Relaxed structures: amorphous Zn61In30Sn9 oxide

A learned potential made each cell by melting and quenching, and DFT then relaxed it at 0 K.

A cell of the glass, with its volume free (In14O57Sn4Zn28), relaxed in r2SCAN+rVV10:
103
Lattice="10.8791 0 0 0 10.8791 0 0 0 10.8791" pbc="T T T"
O 7.478 0.701 0.137
Zn 10.663 4.014 0.258
Zn 0.813 7.726 0.339
Zn 6.035 9.716 0.297
O 5.738 7.719 0.632
O 6.024 3.193 0.717
O 0.872 5.679 0.666
O 3.339 3.477 0.967
Zn 3.209 10.56 1.039
O 10.055 8.452 1.122
Zn 1.881 2.183 1.246
O 8.972 3.519 1.213
O 2.359 8.586 1.223
O 3.728 6.076 1.314
In 8.643 10.122 1.266
O 10.337 0.407 1.601
Zn 6.035 1.457 1.635
Zn 8.11 5.133 1.653
O 5.103 10.63 1.825
O 0.604 3.351 2.093
Sn 4.693 4.363 2.278
Zn 6.339 7.299 2.421
O 2.4 0.767 2.522
Zn 9.841 2.325 2.583
Zn 0.327 5.211 2.642
O 6.426 5.332 2.657
O 7.639 8.844 2.705
Zn 9.466 7.776 2.799
O 9.382 5.911 2.994
In 2.946 7.301 2.984
O 7.31 0.751 3.113
O 5.055 2.584 3.238
In 0.79 10.489 3.344
O 4.885 8.053 3.492
In 5.954 9.943 3.673
O 8.509 3.311 3.866
O 3.747 5.322 3.886
O 1.186 6.34 3.979
O 2.069 8.875 4.094
Zn 8.836 0.173 4.221
O 10.422 1.155 4.167
In 3.435 1.47 4.169
Zn 6.834 2.421 4.159
O 10.074 9.061 4.189
Zn 8 5.24 4.283
O 7.101 6.894 4.822
Zn 2.099 4.888 5.002
Zn 5.142 6.6 4.989
O 4.61 10.778 5.062
O 1.901 0.277 5.202
Zn 0.55 7.822 5.195
Zn 9.748 3.359 5.35
In 8.343 8.359 5.435
O 7.587 10.255 5.467
O 0.789 3.522 5.698
O 3.664 2.583 5.863
Sn 2.955 9.514 5.897
Zn 0.583 1.423 5.95
O 6.595 2.365 6.129
O 8.444 4.666 6.155
O 4.105 7.876 6.165
O 5.103 5.09 6.457
O 9.523 1.849 6.728
O 9.776 7.656 6.718
Zn 7.882 0.9 6.792
O 1.361 8.612 6.846
In 4.958 1.237 6.919
O 2.315 5.466 6.959
Sn 6.748 4.227 7.146
In 2.618 3.37 7.467
Zn 8.951 6.092 7.488
O 3.623 10.517 7.572
In 4.056 6.442 7.72
O 1.334 1.697 7.817
O 6.548 0.074 8.015
Zn 10.764 9.101 8.01
O 7.145 5.994 8.091
In 10.558 2.909 8.21
In 0.889 6.133 8.389
Zn 5.165 9.624 8.443
O 10.12 4.905 8.45
O 4.057 2.22 8.62
O 6.9 3.127 8.815
O 5.103 7.788 8.895
Zn 2.718 0.721 9.001
O 9.966 10.541 8.978
Zn 8.058 10.593 9.223
O 1.67 4.118 9.319
O 10.776 7.672 9.416
O 2.554 6.809 9.54
O 4.594 5.091 9.62
Zn 5.103 3.174 9.884
In 6.367 6.402 9.957
O 10.059 2.373 10.101
O 4.277 10.044 10.241
Zn 9.1 7.596 10.432
O 7.773 9.066 10.39
Zn 10.855 0.55 10.481
In 7.955 2.699 10.539
O 1.894 0.763 10.731
Sn 2.737 5.072 10.721
In 3.835 8.005 10.699
O 8.17 5.982 10.831

A cell of the glass, with its volume free (In14O57Sn4Zn28), relaxed in r2SCAN+rVV10:
103
Lattice="10.9302 0 0 0 10.9302 0 0 0 10.9302" pbc="T T T"
In 6.058 8.576 0.132
O 10.421 3.384 0.201
O 2.587 4.495 0.199
Sn 8.631 10.597 0.269
O 4.32 1.761 0.366
In 3.054 0.039 0.525
O 5.697 4.362 0.493
In 4.157 5.938 0.659
In 0.747 8.347 0.743
O 1.576 1.565 0.763
Zn 5.925 0.761 0.952
O 9.695 9.151 1.204
Zn 9.622 4.85 1.416
O 2.534 7.249 1.363
O 6.904 10.045 1.405
In 2.897 2.968 1.606
O 5.266 7.38 1.706
O 9.274 0.932 1.76
Zn 10.804 2.189 1.848
O 10.714 6.401 1.819
Zn 6.613 3.647 2.021
O 3.692 10.326 2.426
O 3.633 4.785 2.529
O 6.187 1.785 2.612
O 8.535 3.803 2.576
In 1.62 5.641 2.56
O 0.969 3.636 2.833
O 0.864 9.039 2.813
Zn 9.632 7.661 2.874
Zn 10.195 10.33 2.872
In 3.64 8.189 3.044
Zn 8.014 1.385 3.186
Zn 6.281 6.547 3.217
O 7.819 7.655 3.312
O 0.546 0.874 3.353
Zn 1.979 10.579 3.433
Zn 4.706 0.786 3.521
O 3.401 2.222 3.504
O 6.201 4.695 3.676
Zn 4.526 3.793 4.048
O 2.409 6.706 4.149
In 6.927 9.337 4.212
O 8.655 10.557 4.177
O 5.295 7.93 4.322
In 1.416 2.368 4.508
In 8.091 4.166 4.618
O 10.246 7.829 4.788
O 2.762 9.38 4.812
Zn 1.212 8.226 4.859
O 7.807 2.129 5.05
O 5.377 10.777 5.069
O 9.897 4.628 5.675
O 2.531 1.036 5.797
O 10.815 1.881 5.928
O 4.872 2.975 5.925
Zn 2.782 5.845 5.862
Zn 10.659 6.299 5.913
In 9.197 0.657 5.957
Zn 6.127 1.353 6.119
O 2.12 3.861 6.125
O 7.198 5.268 6.212
Zn 5.629 7.622 6.203
Zn 9.141 8.347 6.288
O 7.233 8.744 6.323
Sn 3.549 10.267 6.434
O 1.377 6.992 6.567
O 4.496 6.081 6.773
Sn 3.231 2.331 7.14
In 0.136 3.502 7.101
In 5.651 4.417 7.217
O 9.681 9.973 7.256
O 7.525 0.782 7.4
Zn 8.647 5.215 7.399
O 4.545 8.806 7.458
O 4.419 0.805 7.659
O 9.372 6.929 7.67
O 1.962 9.839 7.728
Zn 7.617 9.819 7.951
O 9.297 3.543 8.262
Zn 0.993 7.213 8.396
O 3.986 3.724 8.535
O 0.492 5.14 8.548
Zn 4.333 7.151 8.466
O 1.577 2.615 8.602
Zn 0.177 10.006 8.688
O 6.646 3.638 8.925
In 8.154 2.004 8.966
Zn 3.135 9.439 9.144
Sn 2.261 4.549 9.227
O 2.73 6.513 9.278
Zn 9.058 7.549 9.55
O 9.911 0.556 9.705
O 10.891 8.133 9.678
Zn 9.987 4.659 9.782
O 7.813 9.116 9.785
O 5.577 6.76 9.929
Zn 5.182 2.944 10.069
Zn 0.42 1.823 10.152
Zn 6.896 5.283 10.181
O 4.478 9.743 10.434
O 7.291 1.108 10.542
O 8.671 5.852 10.55
O 1.63 9.881 10.486

A cell of the glass, with its volume free (In14O57Sn4Zn28), relaxed in r2SCAN+rVV10:
103
Lattice="10.8411 0 0 0 10.8411 0 0 0 10.8411" pbc="T T T"
O 4.142 2.519 0.066
O 7.002 0.879 0.323
Zn 2.439 1.55 0.413
Sn 7.789 5.005 0.511
In 5.844 7.344 0.615
O 2.8 7.483 0.651
O 10.1 10.003 0.713
In 0.058 3.57 0.799
O 7.483 8.853 0.825
Sn 3.537 9.383 0.832
O 10.82 7.41 1.017
In 5.527 1.928 1.552
In 8.444 0.037 1.652
O 6.888 3.588 1.718
O 9.444 1.919 1.815
O 9.411 4.688 1.939
O 7.171 6.355 1.953
O 4.674 10.824 1.989
O 1.343 4.799 2.081
O 2.069 10.017 2.063
O 1.706 2.006 2.206
O 4.667 8.169 2.153
Sn 0.362 8.983 2.288
Zn 3.027 6.774 2.414
In 10.786 6.068 2.947
Zn 7.888 7.967 2.861
Zn 2.635 3.692 3.014
Zn 0.11 1.451 3.139
Sn 8.444 3.199 3.118
O 4.195 2.425 3.158
O 3.978 5.367 3.283
O 7.657 10.002 3.336
In 2.969 0.642 3.371
O 9.702 7.86 3.443
O 1.58 7.657 3.473
In 5.6 9.461 3.535
O 10.564 10.44 3.52
In 6.021 5.576 3.63
O 6.985 1.816 3.653
O 6.341 7.545 4.226
O 7.751 4.642 4.303
O 9.901 2.527 4.412
Zn 5.443 2.696 4.578
O 3.844 9.915 4.587
O 10.498 5.465 4.991
In 7.821 0.51 5.113
O 1.79 0.923 5.118
O 2.198 3.67 5.069
Zn 3.513 5.07 5.25
In 2.541 8.492 5.333
Zn 9.538 8.499 5.307
Zn 0.356 10.622 5.447
Zn 0.29 3.628 5.455
O 5.37 4.505 5.517
Zn 8.65 5.579 5.717
O 6.364 9.917 5.657
O 2.585 6.534 6.064
O 0.579 8.623 6.064
O 9.385 10.399 6.081
O 4.767 1.913 6.189
Zn 6.337 7.9 6.165
Zn 2.782 2.237 6.25
Zn 0.646 6.452 6.299
O 8.241 7.445 6.261
O 7.785 2.068 6.511
In 4.746 10.74 6.592
In 6.48 3.606 7.077
O 3.075 9.664 7.217
Zn 9.41 2.241 7.458
O 0.049 3.44 7.474
O 8.132 4.911 7.49
O 5.075 7.4 7.478
Zn 3.532 6.183 7.824
O 10.446 6.737 7.915
Zn 9.284 10.222 7.982
O 2.731 1.789 8.14
Zn 8.367 7.147 8.183
Zn 0.764 8.336 8.157
Zn 2.095 0.015 8.499
O 5.511 0.114 8.528
O 3.373 4.473 8.57
Zn 3.964 8.57 8.609
O 0.321 10.126 8.67
Zn 1.708 3.404 8.843
In 9.859 4.905 8.804
O 2.313 7.45 8.843
O 9.048 1.06 8.996
O 6.068 2.992 8.994
O 8.302 8.946 9.018
Zn 4.5 1.668 9.086
Zn 7.662 2.18 9.788
Zn 4.686 4.216 9.926
In 6.714 10.009 9.883
O 0.732 4.851 10.039
O 8.634 6.386 10.084
Zn 10.609 0.499 10.175
O 0.813 2.12 10.325
O 8.878 3.653 10.284
O 4.986 8.815 10.255
O 2.896 10.717 10.324
Zn 1.466 6.594 10.469
O 5.935 5.494 10.567
Zn 9.226 8.165 10.818

A cell of the glass, with its volume free (In14O57Sn4Zn28), relaxed in r2SCAN+rVV10:
103
Lattice="10.8142 0 0 0 10.8142 0 0 0 10.8142" pbc="T T T"
O 7.987 0.354 0.032
Zn 8.242 6.801 0.025
O 3.512 10.075 0.12
O 2.532 1.925 0.3
Zn 5.585 5.272 0.3
Sn 6.805 2.013 0.686
O 0.289 10.095 0.663
Zn 3.724 8.217 0.823
O 9.842 7.132 1.032
In 9.821 0.82 1.271
O 1.778 4.864 1.348
O 6.959 6.224 1.443
O 1.875 7.742 1.399
In 6.83 9.707 1.421
O 5.962 3.652 1.525
In 3.826 0.726 1.648
O 9.568 4.344 1.616
Zn 1.969 3.019 1.858
Zn 0.024 5.744 1.851
O 4.348 6.077 1.974
O 5.969 0.674 2.169
O 8.213 2.259 2.219
O 4.857 8.8 2.314
Zn 1.059 9.27 2.287
In 7.687 4.546 2.546
O 0.482 1.903 2.606
O 8.68 10.5 2.68
O 7.426 8.296 2.824
O 3.628 2.431 2.912
In 2.471 6.347 2.929
Sn 5.823 7.082 2.999
O 2.371 10.567 3.05
Zn 4.702 4.115 3.075
Zn 9.958 3.076 3.3
O 10.758 8.668 3.744
O 0.676 5.498 3.783
In 7.448 1.116 3.876
O 6.237 5.275 3.929
Sn 8.833 8.954 4.043
Zn 3.669 9.319 3.973
O 8.899 4.335 4.271
O 3.47 5.01 4.331
In 0.932 0.762 4.418
O 2.629 7.771 4.595
Zn 4.211 1.615 4.664
O 9.655 1.558 4.806
Zn 9.987 5.908 4.942
O 6.082 2.167 5.042
O 5.482 7.654 4.974
O 4.506 10.572 5.132
In 1.78 4.212 5.193
O 8.661 7.328 5.205
O 7.761 10.229 5.28
O 2.285 2.142 5.413
Zn 0.924 8.26 5.458
Zn 6.543 5.918 5.744
Zn 3.807 6.578 5.718
O 0.644 10.158 5.91
Zn 8.915 3.608 6.082
In 5.845 9.456 6.235
O 10.795 4.237 6.285
Zn 8.978 0.672 6.372
O 2.468 5.487 6.832
O 0.066 6.975 6.779
O 7.971 5.291 6.881
Zn 6.127 1.957 7.025
O 5.109 5.958 7.136
Zn 2.586 2.079 7.332
O 8.078 2.374 7.294
In 8.873 7.15 7.407
O 7.108 8.31 7.547
O 4.425 2.62 7.786
Zn 0.567 10.39 7.786
O 6.294 0.118 7.883
Zn 3.963 4.58 7.908
Sn 0.699 5.271 7.928
O 4.3 8.86 7.883
O 9.458 0.069 8.135
O 1.797 3.644 8.533
O 1.832 0.855 8.582
Zn 7.717 4.485 8.616
In 5.621 7.274 8.738
Zn 2.719 7.913 8.679
Zn 8.85 1.766 9.032
O 9.768 4.975 8.98
In 7.896 9.769 9.018
O 1.282 9.113 9.051
In 4.829 10.385 9.311
O 1.402 6.457 9.418
O 9.126 8.054 9.35
Zn 1.144 2.366 9.743
O 6.925 5.94 9.657
Zn 3.974 2.653 9.857
O 4.22 4.522 9.922
O 7.718 3.113 10.045
O 3.964 7.162 10.054
O 6.306 9.042 10.281
Zn 1.764 10.655 10.305
O 10.235 2.1 10.426
In 0.206 8.014 10.439
O 5.201 1.325 10.501
Zn 9.592 3.983 10.602
Zn 2.72 5.569 10.603

A cell of the glass, with its volume free (In14O57Sn4Zn28), relaxed in r2SCAN+rVV10:
103
Lattice="10.8565 0 0 0 10.8565 0 0 0 10.8565" pbc="T T T"
O 0.734 6.631 0.119
Zn 4.323 9.593 0.095
Zn 6.901 7.953 0.152
O 6.303 9.746 0.382
O 8.805 7.279 0.665
Sn 4.395 5.426 1.035
O 3.399 7.236 1.022
O 6.072 6.556 1.137
Zn 9.515 1.221 1.299
In 6.612 2.757 1.283
O 10.604 4.277 1.269
O 3.042 9.907 1.573
Zn 1.508 3.276 1.701
In 10.377 6.313 1.775
O 0.218 8.893 1.809
Zn 1.188 10.591 1.892
O 0.47 1.488 1.963
O 2.931 4.67 2.229
Zn 6.783 10.233 2.213
O 5.82 1.133 2.383
O 5.658 4.322 2.359
O 8.646 10.805 2.477
Zn 3.999 0.358 2.613
O 8.304 2.592 2.59
In 2.266 8.086 2.599
Zn 9.584 3.888 2.916
In 7.039 6.378 2.925
Zn 9.342 9.085 2.867
O 3.02 2.013 3.001
O 7.277 8.489 3.136
O 0.833 6.712 3.303
O 8.994 5.782 3.399
In 4.18 3.606 3.689
Zn 8.626 1.247 4.014
O 1.623 10.36 3.999
In 1.261 1.652 4.128
O 0.326 3.637 4.057
O 4.917 10.228 4.155
Zn 1.471 5.214 4.269
Zn 5.879 1.068 4.425
O 3.211 7.902 4.49
O 6.036 5.884 4.657
O 9.679 8.721 4.701
Zn 10.021 6.859 4.812
Zn 6.612 9.227 4.81
O 3.147 4.75 5.124
O 7.406 0.18 5.242
O 10.276 1.139 5.186
Zn 4.314 6.461 5.164
Zn 3.293 9.876 5.175
O 5.201 2.623 5.321
In 0.115 10.011 5.568
O 8.276 2.82 5.706
Zn 10.096 3.284 5.677
O 0.735 6.364 5.948
O 2.112 1.798 6.026
Zn 7.005 6.326 6.228
Zn 2.168 7.581 6.236
Zn 6.636 3.58 6.298
Zn 3.94 1.734 6.574
O 8.842 6.689 6.565
O 6.608 8.351 6.562
O 1.814 9.408 6.629
O 4.217 10.696 6.928
In 8.249 0.933 6.979
O 0.477 3.94 7.019
O 3.697 6.609 7.075
In 2.594 4.698 7.173
O 9.702 10.047 7.329
O 6.085 5.09 7.429
Zn 0.851 2.122 7.463
In 10.536 5.901 7.703
Sn 8.364 8.457 7.73
Zn 5.554 9.669 7.826
O 3.715 3.072 8.136
O 6.963 2.497 8.152
O 9.717 1.822 8.29
Zn 5.201 6.885 8.412
In 2.732 10.109 8.402
O 7.325 10.251 8.358
O 1.58 5.685 8.716
O 9.797 7.58 8.839
O 1.52 0.989 8.86
Zn 10.586 0.12 8.985
In 5.526 3.966 9.096
O 7.081 7.362 9.087
O 4.286 8.596 9.128
O 9.632 4.707 9.264
Sn 8.503 3.038 9.36
O 1.531 8.984 9.671
O 3.985 0.357 9.844
Sn 3.137 2.102 9.896
O 4.312 5.637 9.851
In 2.559 7.156 9.904
Zn 8.309 6.03 10.024
Zn 7.674 10.715 10.223
Zn 0.578 4.745 10.299
O 7.25 4.296 10.403
O 9.616 10.379 10.503
O 1.793 3.267 10.623
In 10.54 8.487 10.602
O 8.063 1.718 10.826
O 4.751 3.039 10.853
